Relaxed structures from a DFT study of these cases:
- the reaction OH* + AcOH → OAc* + H2O (AcOH = acetic acid) on TiN(111), with a full layer of O in the places of the next N, and H on one O in three
- acetic acid adsorbed on TiN(111), with a full layer of O in the places of the next N, and H on one O in three

They can include metastable forms and reference structures, such as a clean host or a free molecule. Learned potentials proposed many of the starting structures, and made any amorphous part.

A slab (C2H8N36O26Ti48), relaxed in r2SCAN+rVV10 with the first 48 atoms held:
120
Lattice="10.3475 0 0 -5.1737 8.9612 0 0 0 30" pbc="T T F"
O 1.725 0 6
O 6.898 0 6
O -0.862 1.494 6
O 4.312 1.494 6
O 1.725 2.987 6
O 6.898 2.987 6
O -0.862 4.481 6
O 4.312 4.481 6
O -3.449 5.974 6
O 1.725 5.974 6
O -0.862 7.468 6
O 4.312 7.468 6
Ti 3.449 0 6.95
Ti 8.623 0 6.95
Ti 0.862 1.494 6.95
Ti 6.036 1.494 6.95
Ti -1.725 2.987 6.95
Ti 3.449 2.987 6.95
Ti 0.862 4.481 6.95
Ti 6.036 4.481 6.95
Ti -1.725 5.974 6.95
Ti 3.449 5.974 6.95
Ti -4.312 7.468 6.95
Ti 0.862 7.468 6.95
N 0 0 8.17
N 5.174 0 8.17
N 2.587 1.494 8.17
N 7.761 1.494 8.17
N 0 2.987 8.17
N 5.174 2.987 8.17
N -2.587 4.481 8.17
N 2.587 4.481 8.17
N 0 5.974 8.17
N 5.174 5.974 8.17
N -2.587 7.468 8.17
N 2.587 7.468 8.17
Ti 1.725 0 9.389
Ti 6.898 0 9.389
Ti -0.862 1.494 9.389
Ti 4.312 1.494 9.389
Ti 1.725 2.987 9.389
Ti 6.898 2.987 9.389
Ti -0.862 4.481 9.389
Ti 4.312 4.481 9.389
Ti -3.449 5.974 9.389
Ti 1.725 5.974 9.389
Ti -0.862 7.468 9.389
Ti 4.312 7.468 9.389
N 0.86 1.498 10.611
N 6.034 1.496 10.615
N -1.72 2.988 10.614
N 3.453 2.985 10.613
N 0.859 4.477 10.615
N 6.034 4.476 10.61
N -1.726 5.977 10.613
N 3.445 5.977 10.611
N -4.307 7.467 10.611
N 0.865 7.467 10.613
N -1.725 8.958 10.613
N 3.446 8.956 10.609
Ti 10.346 0 11.826
Ti 2.583 1.493 11.836
Ti 7.764 1.49 11.835
Ti 5.175 2.988 11.848
Ti 2.587 4.48 11.835
Ti 7.759 4.478 11.835
Ti -0.003 5.973 11.836
Ti 5.17 5.973 11.829
Ti 2.587 7.468 11.85
Ti 0 8.96 11.839
Ti 0.003 2.985 11.853
Ti -2.589 7.469 11.851
N -0.854 1.504 13.065
N 4.314 1.5 13.072
N 1.712 2.988 13.068
N 6.884 2.984 13.068
N -0.859 4.472 13.071
N 4.318 4.468 13.067
N -3.439 5.975 13.059
N 1.73 5.985 13.069
N -0.875 7.466 13.076
N 4.297 7.465 13.057
N 1.727 8.948 13.065
N -3.44 8.955 13.062
Ti 8.65 0.063 14.228
Ti 0.902 1.426 14.244
Ti 6.08 1.423 14.249
Ti 3.367 2.982 14.25
Ti 8.542 2.986 14.249
Ti 0.903 4.548 14.249
Ti 3.49 5.906 14.249
Ti 5.979 7.458 14.209
Ti 3.484 0.058 14.274
Ti 6.074 4.555 14.253
Ti -1.689 5.914 14.273
Ti 0.785 7.465 14.263
O 5.175 0.003 15.268
O 2.583 1.491 15.27
O 7.765 1.489 15.265
O 2.589 4.48 15.267
O 7.755 4.477 15.266
O 0.001 5.968 15.268
O 5.173 5.978 15.264
O 5.175 8.953 15.295
O -0.001 2.986 15.381
O 5.175 2.985 15.381
O -2.604 7.467 15.362
O 2.6 7.468 15.382
H -0.002 2.998 16.344
H 5.184 2.966 16.343
H -2.845 7.442 16.324
H 2.693 7.481 16.344
H 4.936 8.411 16.77
O 4.583 7.905 17.571
O -3.644 7.185 17.767
C 5.528 7.132 18.086
H 4.401 5.423 18.578
C 4.997 6.174 19.103
H 5.815 5.69 19.627
H 4.332 6.682 19.802

A slab (C2H8N36O26Ti48), relaxed in r2SCAN+rVV10 with the first 48 atoms held:
120
Lattice="10.3475 0 0 -5.1737 8.9612 0 0 0 30" pbc="T T F"
O 1.725 0 6
O 6.898 0 6
O -0.862 1.494 6
O 4.312 1.494 6
O 1.725 2.987 6
O 6.898 2.987 6
O -0.862 4.481 6
O 4.312 4.481 6
O -3.449 5.974 6
O 1.725 5.974 6
O -0.862 7.468 6
O 4.312 7.468 6
Ti 3.449 0 6.95
Ti 8.623 0 6.95
Ti 0.862 1.494 6.95
Ti 6.036 1.494 6.95
Ti -1.725 2.987 6.95
Ti 3.449 2.987 6.95
Ti 0.862 4.481 6.95
Ti 6.036 4.481 6.95
Ti -1.725 5.974 6.95
Ti 3.449 5.974 6.95
Ti -4.312 7.468 6.95
Ti 0.862 7.468 6.95
N 0 0 8.17
N 5.174 0 8.17
N 2.587 1.494 8.17
N 7.761 1.494 8.17
N 0 2.987 8.17
N 5.174 2.987 8.17
N -2.587 4.481 8.17
N 2.587 4.481 8.17
N 0 5.974 8.17
N 5.174 5.974 8.17
N -2.587 7.468 8.17
N 2.587 7.468 8.17
Ti 1.725 0 9.389
Ti 6.898 0 9.389
Ti -0.862 1.494 9.389
Ti 4.312 1.494 9.389
Ti 1.725 2.987 9.389
Ti 6.898 2.987 9.389
Ti -0.862 4.481 9.389
Ti 4.312 4.481 9.389
Ti -3.449 5.974 9.389
Ti 1.725 5.974 9.389
Ti -0.862 7.468 9.389
Ti 4.312 7.468 9.389
N 0.859 1.497 10.611
N 6.035 1.497 10.614
N -1.721 2.988 10.614
N 3.455 2.987 10.611
N 0.859 4.477 10.614
N 6.035 4.478 10.612
N -1.726 5.976 10.613
N 3.446 5.976 10.613
N -4.307 7.467 10.611
N 0.865 7.466 10.613
N -1.725 8.957 10.611
N 3.445 8.956 10.61
Ti 2.585 1.495 11.828
Ti 7.763 1.491 11.836
Ti 5.175 2.989 11.848
Ti 2.586 4.477 11.836
Ti 7.76 4.478 11.839
Ti -0.002 5.972 11.836
Ti 5.172 5.978 11.836
Ti 0 8.96 11.834
Ti 5.17 8.958 11.826
Ti 0.002 2.984 11.851
Ti -2.588 7.467 11.851
Ti 2.588 7.468 11.851
N -0.86 1.502 13.062
N 4.317 1.503 13.066
N 1.715 2.993 13.061
N 6.887 2.984 13.07
N -0.86 4.473 13.076
N 4.318 4.468 13.069
N -3.44 5.98 13.067
N 1.729 5.981 13.069
N -0.877 7.464 13.07
N 4.298 7.466 13.066
N -3.443 8.949 13.056
N 1.73 8.948 13.066
Ti 8.66 0.061 14.239
Ti 0.906 1.439 14.21
Ti 6.081 1.421 14.249
Ti 0.779 7.466 14.25
Ti 5.972 7.454 14.24
Ti 3.486 0.058 14.253
Ti 3.365 2.979 14.251
Ti 8.545 2.985 14.257
Ti 0.898 4.546 14.258
Ti 6.074 4.551 14.252
Ti -1.693 5.915 14.28
Ti 3.488 5.902 14.25
O 5.172 0.001 15.262
O 2.582 1.486 15.265
O 7.765 1.487 15.268
O 2.587 4.474 15.269
O 7.756 4.474 15.268
O 0.003 5.973 15.269
O 5.17 5.972 15.264
O -5.168 8.956 15.295
O 0.005 2.971 15.38
O 5.174 2.984 15.381
O -2.602 7.482 15.363
O 2.584 7.466 15.382
H 0.047 2.878 16.341
H 5.191 2.983 16.343
H 2.566 7.469 16.344
H -2.702 7.69 16.329
H 0.344 0.432 16.784
O 0.605 0.982 17.591
O -2.88 8.47 17.778
C 1.748 0.55 18.103
H 2.638 2.39 18.619
C 2.307 1.482 19.13
H 3.148 1.022 19.638
H 1.535 1.776 19.841

A slab (C2H8N36O26Ti48), relaxed in r2SCAN+rVV10 with the first 48 atoms held:
120
Lattice="10.3475 0 0 -5.1737 8.9612 0 0 0 30" pbc="T T F"
O 1.725 0 6
O 6.898 0 6
O -0.862 1.494 6
O 4.312 1.494 6
O 1.725 2.987 6
O 6.898 2.987 6
O -0.862 4.481 6
O 4.312 4.481 6
O -3.449 5.974 6
O 1.725 5.974 6
O -0.862 7.468 6
O 4.312 7.468 6
Ti 3.449 0 6.95
Ti 8.623 0 6.95
Ti 0.862 1.494 6.95
Ti 6.036 1.494 6.95
Ti -1.725 2.987 6.95
Ti 3.449 2.987 6.95
Ti 0.862 4.481 6.95
Ti 6.036 4.481 6.95
Ti -1.725 5.974 6.95
Ti 3.449 5.974 6.95
Ti -4.312 7.468 6.95
Ti 0.862 7.468 6.95
N 0 0 8.17
N 5.174 0 8.17
N 2.587 1.494 8.17
N 7.761 1.494 8.17
N 0 2.987 8.17
N 5.174 2.987 8.17
N -2.587 4.481 8.17
N 2.587 4.481 8.17
N 0 5.974 8.17
N 5.174 5.974 8.17
N -2.587 7.468 8.17
N 2.587 7.468 8.17
Ti 1.725 0 9.389
Ti 6.898 0 9.389
Ti -0.862 1.494 9.389
Ti 4.312 1.494 9.389
Ti 1.725 2.987 9.389
Ti 6.898 2.987 9.389
Ti -0.862 4.481 9.389
Ti 4.312 4.481 9.389
Ti -3.449 5.974 9.389
Ti 1.725 5.974 9.389
Ti -0.862 7.468 9.389
Ti 4.312 7.468 9.389
N 0.86 1.498 10.611
N 6.034 1.496 10.612
N -1.721 2.987 10.612
N 3.454 2.986 10.611
N 0.86 4.476 10.612
N 6.034 4.477 10.61
N -1.727 5.977 10.611
N 3.448 5.977 10.612
N -4.307 7.467 10.612
N 0.867 7.467 10.612
N -1.727 8.957 10.612
N 3.446 8.956 10.61
Ti 10.346 -0.001 11.832
Ti 2.583 1.494 11.831
Ti 7.761 1.492 11.833
Ti 2.587 4.479 11.832
Ti 7.76 4.48 11.833
Ti -0.003 5.972 11.832
Ti 5.174 5.974 11.833
Ti -2.586 7.468 11.849
Ti 2.589 7.466 11.849
Ti 0.001 8.958 11.832
Ti -0.002 2.988 11.851
Ti 5.174 2.988 11.851
N -0.855 1.502 13.066
N 4.315 1.503 13.063
N 1.714 2.986 13.067
N 6.886 2.986 13.065
N -0.856 4.469 13.066
N 4.317 4.47 13.067
N -3.445 5.981 13.07
N 1.73 5.984 13.066
N -0.876 7.466 13.067
N 4.298 7.466 13.067
N -3.444 8.949 13.065
N 1.73 8.95 13.066
Ti 3.49 0.073 14.248
Ti 8.662 0.067 14.246
Ti 0.903 1.421 14.246
Ti 6.069 1.431 14.25
Ti 8.544 2.984 14.239
Ti 0.903 4.549 14.245
Ti -1.686 5.901 14.248
Ti 0.778 7.468 14.246
Ti 5.954 7.465 14.248
Ti 3.379 2.987 14.257
Ti 6.068 4.538 14.258
Ti 3.491 5.902 14.25
O 10.345 -0.001 15.269
O 2.585 1.489 15.266
O 7.759 1.488 15.272
O 2.584 4.479 15.266
O 7.76 4.479 15.276
O -0.001 5.972 15.269
O 5.174 5.973 15.27
O -0.002 8.959 15.268
O 0.001 2.985 15.381
O 5.173 2.983 15.363
O -2.588 7.47 15.38
O 2.586 7.466 15.38
H 0.039 2.987 16.343
H -2.584 7.497 16.341
H 2.579 7.457 16.342
H 5.152 2.957 16.355
H 7.684 2.032 17.499
H 7.615 3.765 17.473
O 5.119 2.872 18.005
C 7.523 2.904 18.139
C 6.137 2.848 18.671
H 8.258 2.942 18.938
O 6.075 2.758 20.01
H 5.134 2.721 20.237

A slab (C2H8N36O26Ti48), relaxed in r2SCAN+rVV10 with the first 48 atoms held:
120
Lattice="10.3475 0 0 -5.1737 8.9612 0 0 0 30" pbc="T T F"
O 1.725 0 6
O 6.898 0 6
O -0.862 1.494 6
O 4.312 1.494 6
O 1.725 2.987 6
O 6.898 2.987 6
O -0.862 4.481 6
O 4.312 4.481 6
O -3.449 5.974 6
O 1.725 5.974 6
O -0.862 7.468 6
O 4.312 7.468 6
Ti 3.449 0 6.95
Ti 8.623 0 6.95
Ti 0.862 1.494 6.95
Ti 6.036 1.494 6.95
Ti -1.725 2.987 6.95
Ti 3.449 2.987 6.95
Ti 0.862 4.481 6.95
Ti 6.036 4.481 6.95
Ti -1.725 5.974 6.95
Ti 3.449 5.974 6.95
Ti -4.312 7.468 6.95
Ti 0.862 7.468 6.95
N 0 0 8.17
N 5.174 0 8.17
N 2.587 1.494 8.17
N 7.761 1.494 8.17
N 0 2.987 8.17
N 5.174 2.987 8.17
N -2.587 4.481 8.17
N 2.587 4.481 8.17
N 0 5.974 8.17
N 5.174 5.974 8.17
N -2.587 7.468 8.17
N 2.587 7.468 8.17
Ti 1.725 0 9.389
Ti 6.898 0 9.389
Ti -0.862 1.494 9.389
Ti 4.312 1.494 9.389
Ti 1.725 2.987 9.389
Ti 6.898 2.987 9.389
Ti -0.862 4.481 9.389
Ti 4.312 4.481 9.389
Ti -3.449 5.974 9.389
Ti 1.725 5.974 9.389
Ti -0.862 7.468 9.389
Ti 4.312 7.468 9.389
N 0.86 1.498 10.61
N 6.033 1.496 10.614
N -1.72 2.987 10.614
N 3.453 2.985 10.612
N 0.86 4.477 10.614
N 6.034 4.476 10.61
N -1.726 5.976 10.612
N 3.447 5.978 10.611
N -4.307 7.467 10.611
N 0.865 7.468 10.613
N -1.726 8.957 10.612
N 3.445 8.957 10.609
Ti 10.344 -0.001 11.826
Ti 2.584 1.493 11.834
Ti 7.76 1.492 11.835
Ti 0.003 2.986 11.848
Ti 2.59 4.481 11.834
Ti 7.757 4.478 11.836
Ti -0.002 5.973 11.837
Ti 5.172 5.971 11.827
Ti -2.588 7.466 11.85
Ti 2.587 7.468 11.849
Ti -0.002 8.959 11.837
Ti 5.176 2.99 11.851
N -0.855 1.503 13.066
N 4.314 1.5 13.071
N 1.711 2.987 13.067
N 6.886 2.983 13.067
N -0.859 4.472 13.072
N 4.319 4.467 13.065
N -3.44 5.977 13.061
N 1.726 5.985 13.064
N -0.875 7.466 13.076
N 4.297 7.468 13.056
N 1.73 8.948 13.069
N -3.439 8.957 13.058
Ti 8.663 0.064 14.248
Ti 6.077 1.423 14.248
Ti 3.367 2.984 14.248
Ti 8.541 2.988 14.25
Ti 0.906 4.547 14.248
Ti 6.076 4.545 14.244
Ti 3.477 5.907 14.227
Ti 5.978 7.475 14.209
Ti 3.485 0.056 14.273
Ti 0.899 1.415 14.251
Ti -1.689 5.913 14.273
Ti 0.785 7.465 14.262
O 5.174 0.001 15.267
O 2.582 1.491 15.265
O 7.764 1.489 15.267
O 2.591 4.48 15.263
O 7.756 4.478 15.269
O 0.002 5.966 15.267
O 5.176 5.977 15.294
O 5.171 8.953 15.262
O 0.001 2.986 15.38
O 5.172 2.985 15.381
O -2.604 7.464 15.362
O 2.6 7.463 15.381
H 0.011 3.003 16.343
H 5.17 2.97 16.344
H 2.699 7.449 16.342
H -2.845 7.492 16.323
H 4.929 6.522 16.776
O 4.571 7.039 17.565
O -3.657 7.763 17.763
C 5.512 7.826 18.068
H 9.515 0.56 18.515
C 4.97 8.81 19.056
H 0.609 0.374 19.547
H 4.334 8.309 19.786

A slab (C2H8N36O26Ti48), relaxed in r2SCAN+rVV10 with the first 48 atoms held:
120
Lattice="10.3475 0 0 -5.1737 8.9612 0 0 0 30" pbc="T T F"
O 1.725 0 6
O 6.898 0 6
O -0.862 1.494 6
O 4.312 1.494 6
O 1.725 2.987 6
O 6.898 2.987 6
O -0.862 4.481 6
O 4.312 4.481 6
O -3.449 5.974 6
O 1.725 5.974 6
O -0.862 7.468 6
O 4.312 7.468 6
Ti 3.449 0 6.95
Ti 8.623 0 6.95
Ti 0.862 1.494 6.95
Ti 6.036 1.494 6.95
Ti -1.725 2.987 6.95
Ti 3.449 2.987 6.95
Ti 0.862 4.481 6.95
Ti 6.036 4.481 6.95
Ti -1.725 5.974 6.95
Ti 3.449 5.974 6.95
Ti -4.312 7.468 6.95
Ti 0.862 7.468 6.95
N 0 0 8.17
N 5.174 0 8.17
N 2.587 1.494 8.17
N 7.761 1.494 8.17
N 0 2.987 8.17
N 5.174 2.987 8.17
N -2.587 4.481 8.17
N 2.587 4.481 8.17
N 0 5.974 8.17
N 5.174 5.974 8.17
N -2.587 7.468 8.17
N 2.587 7.468 8.17
Ti 1.725 0 9.389
Ti 6.898 0 9.389
Ti -0.862 1.494 9.389
Ti 4.312 1.494 9.389
Ti 1.725 2.987 9.389
Ti 6.898 2.987 9.389
Ti -0.862 4.481 9.389
Ti 4.312 4.481 9.389
Ti -3.449 5.974 9.389
Ti 1.725 5.974 9.389
Ti -0.862 7.468 9.389
Ti 4.312 7.468 9.389
N 0.86 1.497 10.612
N 6.034 1.496 10.612
N -1.722 2.986 10.613
N 3.454 2.987 10.612
N 0.86 4.476 10.612
N 6.034 4.477 10.612
N -1.727 5.977 10.613
N 3.447 5.977 10.612
N -4.307 7.468 10.613
N 0.867 7.466 10.613
N -1.726 8.957 10.612
N 3.446 8.957 10.612
Ti 10.346 -0.001 11.834
Ti 2.585 1.492 11.832
Ti 7.759 1.491 11.834
Ti 2.586 4.478 11.832
Ti 7.76 4.479 11.834
Ti -0.002 5.972 11.833
Ti 5.173 5.974 11.833
Ti 0.001 8.958 11.833
Ti -0.002 2.987 11.851
Ti 5.174 2.986 11.852
Ti -2.585 7.469 11.85
Ti 2.588 7.467 11.851
N -0.856 1.501 13.067
N 4.316 1.502 13.066
N 1.714 2.985 13.067
N 6.886 2.985 13.066
N -0.856 4.469 13.066
N 4.316 4.469 13.064
N -3.445 5.982 13.068
N 1.73 5.983 13.066
N -0.876 7.467 13.067
N 4.298 7.467 13.067
N -3.443 8.948 13.067
N 1.729 8.951 13.07
Ti 3.49 0.07 14.25
Ti 8.662 0.069 14.249
Ti 0.904 1.421 14.246
Ti 8.543 2.985 14.24
Ti 0.904 4.549 14.247
Ti -1.684 5.901 14.245
Ti 3.491 5.9 14.247
Ti 0.779 7.467 14.248
Ti 5.952 7.464 14.247
Ti 6.068 1.432 14.257
Ti 3.378 2.985 14.257
Ti 6.068 4.539 14.253
O 2.584 1.49 15.266
O 7.76 1.491 15.276
O 2.584 4.479 15.266
O 7.759 4.48 15.275
O -0.001 5.97 15.27
O 5.173 5.971 15.27
O -0.002 8.957 15.27
O 5.173 8.959 15.27
O 0.001 2.985 15.382
O 5.172 2.986 15.362
O -2.588 7.467 15.379
O 2.587 7.462 15.381
H 0.036 2.982 16.343
H 2.591 7.433 16.342
H -2.588 7.48 16.341
H 5.141 3.008 16.354
H 7.576 2.147 17.512
H 7.657 3.879 17.461
O 5.088 3.098 18.001
C 7.49 3.037 18.14
C 6.105 3.123 18.667
H 8.227 3.026 18.938
O 6.041 3.243 20.004
H 5.1 3.299 20.228

A slab (C2H8N36O26Ti48), relaxed in r2SCAN+rVV10 with the first 48 atoms held:
120
Lattice="10.3475 0 0 -5.1737 8.9612 0 0 0 30" pbc="T T F"
O 1.725 0 6
O 6.898 0 6
O -0.862 1.494 6
O 4.312 1.494 6
O 1.725 2.987 6
O 6.898 2.987 6
O -0.862 4.481 6
O 4.312 4.481 6
O -3.449 5.974 6
O 1.725 5.974 6
O -0.862 7.468 6
O 4.312 7.468 6
Ti 3.449 0 6.95
Ti 8.623 0 6.95
Ti 0.862 1.494 6.95
Ti 6.036 1.494 6.95
Ti -1.725 2.987 6.95
Ti 3.449 2.987 6.95
Ti 0.862 4.481 6.95
Ti 6.036 4.481 6.95
Ti -1.725 5.974 6.95
Ti 3.449 5.974 6.95
Ti -4.312 7.468 6.95
Ti 0.862 7.468 6.95
N 0 0 8.17
N 5.174 0 8.17
N 2.587 1.494 8.17
N 7.761 1.494 8.17
N 0 2.987 8.17
N 5.174 2.987 8.17
N -2.587 4.481 8.17
N 2.587 4.481 8.17
N 0 5.974 8.17
N 5.174 5.974 8.17
N -2.587 7.468 8.17
N 2.587 7.468 8.17
Ti 1.725 0 9.389
Ti 6.898 0 9.389
Ti -0.862 1.494 9.389
Ti 4.312 1.494 9.389
Ti 1.725 2.987 9.389
Ti 6.898 2.987 9.389
Ti -0.862 4.481 9.389
Ti 4.312 4.481 9.389
Ti -3.449 5.974 9.389
Ti 1.725 5.974 9.389
Ti -0.862 7.468 9.389
Ti 4.312 7.468 9.389
N 0.86 1.497 10.611
N 6.036 1.497 10.614
N -1.72 2.988 10.614
N 3.454 2.987 10.611
N 0.859 4.478 10.614
N 6.035 4.477 10.612
N -1.727 5.976 10.613
N 3.446 5.977 10.614
N -4.308 7.465 10.611
N 0.865 7.467 10.613
N -1.727 8.957 10.611
N 3.445 8.956 10.61
Ti 5.17 0.001 11.835
Ti 2.587 1.497 11.828
Ti 7.763 1.492 11.837
Ti 2.587 4.476 11.835
Ti 7.76 4.477 11.837
Ti -0.003 5.974 11.838
Ti 5.172 5.974 11.834
Ti 2.585 7.467 11.848
Ti 5.172 8.96 11.827
Ti 0.004 2.984 11.851
Ti 5.173 2.988 11.851
Ti -2.587 7.467 11.851
N -0.863 1.502 13.061
N 4.317 1.503 13.066
N 1.714 2.99 13.063
N 6.887 2.985 13.07
N -0.86 4.473 13.076
N 4.319 4.47 13.067
N -3.441 5.982 13.069
N 1.73 5.981 13.069
N -0.875 7.461 13.067
N 4.298 7.466 13.067
N -3.444 8.949 13.055
N 1.732 8.948 13.068
Ti 3.49 0.046 14.24
Ti 0.885 1.427 14.211
Ti 6.078 1.421 14.25
Ti 3.374 2.986 14.239
Ti 8.672 0.065 14.252
Ti 8.546 2.986 14.257
Ti 0.9 4.547 14.257
Ti 6.077 4.55 14.252
Ti -1.693 5.916 14.28
Ti 3.487 5.899 14.25
Ti 0.779 7.468 14.25
Ti 5.966 7.464 14.252
O 0.006 -0.001 15.266
O 5.172 0.001 15.264
O 2.584 1.482 15.296
O 7.763 1.487 15.269
O 2.586 4.473 15.268
O 7.757 4.475 15.268
O 0.004 5.973 15.269
O 5.171 5.973 15.262
O 0.008 2.974 15.381
O 5.173 2.986 15.381
O -2.595 7.485 15.362
O 2.587 7.464 15.381
H 0.061 2.9 16.343
H 5.179 2.996 16.344
H 2.572 7.454 16.343
H -2.719 7.679 16.33
H 2.051 1.392 16.778
O 1.48 1.441 17.613
O -3.26 8.202 17.79
C 1.318 0.244 18.149
H 9.681 0.469 18.844
C 0.317 0.241 19.262
H 5.47 8.231 19.745
H 0.55 1.026 19.982

A slab (C2H6N36O25Ti48), relaxed in r2SCAN+rVV10 with the first 48 atoms held:
117
Lattice="10.3475 0 0 -5.1737 8.9612 0 0 0 30" pbc="T T F"
O 1.725 0 6
O 6.898 0 6
O -0.862 1.494 6
O 4.311 1.494 6
O 1.725 2.987 6
O 6.898 2.987 6
O -0.862 4.481 6
O 4.311 4.481 6
O -3.449 5.974 6
O 1.725 5.974 6
O -0.862 7.468 6
O 4.312 7.468 6
Ti 3.449 0 6.95
Ti 8.623 0 6.95
Ti 0.862 1.494 6.95
Ti 6.036 1.494 6.95
Ti -1.725 2.987 6.95
Ti 3.449 2.987 6.95
Ti 0.862 4.481 6.95
Ti 6.036 4.481 6.95
Ti -1.725 5.974 6.95
Ti 3.449 5.974 6.95
Ti -4.311 7.468 6.95
Ti 0.862 7.468 6.95
N 0 0 8.169
N 5.174 0 8.169
N 2.587 1.494 8.169
N 7.761 1.494 8.169
N 0 2.987 8.169
N 5.174 2.987 8.169
N -2.587 4.481 8.169
N 2.587 4.481 8.169
N 0 5.974 8.169
N 5.174 5.974 8.169
N -2.587 7.468 8.169
N 2.587 7.468 8.169
Ti 1.725 0 9.389
Ti 6.898 0 9.389
Ti -0.862 1.494 9.389
Ti 4.311 1.494 9.389
Ti 1.725 2.987 9.389
Ti 6.898 2.987 9.389
Ti -0.862 4.481 9.389
Ti 4.311 4.481 9.389
Ti -3.449 5.974 9.389
Ti 1.725 5.974 9.389
Ti -0.862 7.468 9.389
Ti 4.312 7.468 9.389
N 0.859 1.496 10.612
N 6.033 1.496 10.611
N -1.721 2.985 10.611
N 3.452 2.988 10.612
N 0.859 4.476 10.612
N 6.033 4.478 10.612
N -1.726 5.978 10.611
N 3.446 5.979 10.613
N -4.307 7.467 10.613
N 0.867 7.467 10.613
N -1.725 8.956 10.611
N 3.446 8.956 10.613
Ti 5.175 0 11.836
Ti 2.585 1.49 11.829
Ti 7.757 1.491 11.836
Ti -0.001 2.987 11.846
Ti 5.175 2.986 11.845
Ti -2.585 4.478 11.828
Ti 2.585 4.484 11.836
Ti 0 5.973 11.835
Ti 5.169 5.975 11.835
Ti -2.586 7.469 11.846
Ti 5.172 8.958 11.835
Ti 2.586 7.468 11.852
N -0.86 1.499 13.066
N 4.315 1.503 13.064
N 1.709 2.985 13.063
N 6.885 2.987 13.063
N -0.855 4.469 13.066
N 4.316 4.471 13.067
N -3.442 5.984 13.063
N 1.734 5.984 13.074
N -0.872 7.467 13.067
N 4.294 7.463 13.073
N -3.444 8.948 13.065
N 1.73 8.949 13.069
Ti 3.485 0.069 14.248
Ti 8.659 0.065 14.248
Ti 0.9 1.422 14.247
Ti 6.073 1.427 14.245
Ti 3.367 2.983 14.243
Ti 8.542 2.988 14.245
Ti 6.078 4.548 14.244
Ti -1.683 5.904 14.248
Ti 0.784 7.468 14.248
Ti 5.955 7.47 14.249
Ti 0.898 4.549 14.252
Ti 3.49 5.902 14.273
O 2.576 4.461 15.249
O 5.193 5.971 15.247
O 5.165 0.003 15.263
O 2.584 1.491 15.263
O 7.759 1.499 15.263
O 7.76 4.479 15.263
O 0 5.974 15.269
O 5.169 8.959 15.268
O -0.002 2.985 15.381
O 5.169 2.991 15.378
O -2.589 7.466 15.38
O 2.586 7.466 15.479
H 0.009 2.989 16.343
H 5.147 3.025 16.341
H -2.611 7.454 16.343
C 2.661 7.348 16.875
H 7.626 0.452 17.32
H 0.953 8.521 17.334
O 3.218 6.412 17.362
C 2.006 8.463 17.615
H 2.117 8.291 18.682
